Relaxed surfaces of GeSi7C8 (F-43m)

Miller indices refer to the conventional cell with roughly a = 8.8 Å. A slab's termination, or an adsorbate's site, needn't be the most stable one. Unless it was free, the lattice is the bulk crystal's, which may come from another functional.

A (110) slab (32 C, 4 Ge and 28 Si atoms), relaxed in r2SCAN+rVV10:
64
Lattice="6.1919 0 0 0 8.7567 0 0 0 26.2852" pbc="T T F"
C 0 3.227 7.02
C 3.096 3.243 6.996
Si 1.555 2.427 7.189
Si 4.637 2.427 7.189
C 1.569 0.979 8.357
C 4.623 0.979 8.357
Si 0 4.539 8.353
Si 3.096 4.529 8.356
C 1.549 5.489 8.545
C 4.643 5.489 8.545
Ge 0 8.556 8.473
Si 3.096 0.066 8.71
C 3.096 3.237 9.937
Si 1.538 2.21 10.045
Si 4.654 2.21 10.045
C 0 3.288 10.007
Si 1.534 6.52 10.031
Si 4.658 6.52 10.031
C 0 7.596 10.135
C 3.096 7.632 10.073
C 1.546 1.082 11.575
C 4.646 1.082 11.575
Ge 3.096 4.347 11.565
Si 0 4.37 11.578
C 1.513 5.481 11.612
C 4.679 5.481 11.612
Si 0 8.74 11.604
Si 3.096 8.752 11.622
Si 1.55 2.174 13.143
Si 4.642 2.174 13.143
C 0 3.268 13.135
Si 1.546 6.552 13.142
Si 4.646 6.552 13.142
C 0 7.616 13.11
C 3.096 3.237 13.176
C 3.096 7.647 13.151
C 1.583 1.102 14.674
C 4.609 1.102 14.674
Si 0 4.374 14.663
Si 3.096 4.362 14.681
C 1.55 5.46 14.711
C 4.642 5.46 14.711
Ge 0 8.726 14.72
Si 3.096 8.748 14.707
C 3.096 3.218 16.15
C 0 3.253 16.212
Si 1.558 6.589 16.24
Si 4.634 6.589 16.24
Si 1.562 2.142 16.254
Si 4.63 2.142 16.254
C 0 7.616 16.348
C 3.096 7.666 16.278
Si 0 4.444 17.576
C 1.547 1.111 17.74
C 4.645 1.111 17.74
Ge 3.096 4.177 17.812
Si 0 0.151 17.929
Si 3.096 0.161 17.932
C 1.527 5.357 17.929
C 4.665 5.357 17.929
Si 1.541 6.806 19.096
Si 4.651 6.806 19.096
C 0 7.622 19.289
C 3.096 7.605 19.265

A (311) slab (32 C, 4 Ge and 28 Si atoms), relaxed in r2SCAN+rVV10 with the first 32 atoms held:
64
Lattice="6.1919 0 0 -3.096 10.2681 0 0 0 23.5182" pbc="T T F"
Si 1.546 0.469 9.594
Si 4.646 0.469 9.594
Ge 0 5.601 9.593
Si 3.096 5.602 9.59
C 0 3.684 9.932
C 3.096 3.734 9.924
C -1.547 8.868 9.923
C 1.547 8.868 9.923
Si 1.546 3.265 10.912
Si 4.646 3.265 10.912
Si 0 8.4 10.917
Si 3.096 8.401 10.913
C 1.507 1.413 11.217
C 4.685 1.413 11.217
C 3.096 6.533 11.244
C 0 6.559 11.288
Si 0 0.935 12.23
Ge 3.096 0.933 12.234
Si -1.546 6.07 12.235
Si 1.546 6.07 12.235
C 1.549 4.201 12.563
C 4.643 4.201 12.563
C 0 9.285 12.572
C 3.096 9.335 12.564
Si 0 3.734 13.554
Si 3.096 3.732 13.557
Si -1.546 8.866 13.553
Si 1.546 8.866 13.553
C 0 1.866 13.884
C 3.096 1.892 13.928
C -1.507 7.013 13.857
C 1.507 7.013 13.857
Ge 2.742 10.249 6.955
Si -1.172 5.005 7.174
Si 1.162 4.995 7.165
Si 0.357 10.144 7.185
C -0.024 8.448 7.35
C 1.564 3.307 7.361
C 4.635 3.313 7.377
C 3.088 8.481 7.39
Si 0.009 2.775 8.19
Si 3.096 2.846 8.233
Si 1.538 7.937 8.175
Si -1.557 7.999 8.219
C 0.021 0.975 8.631
C 3.073 0.991 8.618
C -1.628 6.148 8.561
C 1.62 6.116 8.559
Si 4.586 1.406 14.95
Si 1.601 1.506 14.911
Si -0.064 6.539 14.933
Ge 3.134 6.647 14.929
C 3.097 4.798 15.228
C -1.52 9.988 15.188
C -0.001 4.606 15.297
C 1.578 9.746 15.291
Si -0.07 9.191 15.949
Si 1.644 4.047 16
Si 4.549 4.023 15.99
Si 3.234 9.246 16.01
C -0.762 7.586 16.34
C 2.335 2.436 16.374
C 3.846 2.414 16.358
C -2.243 7.648 16.414
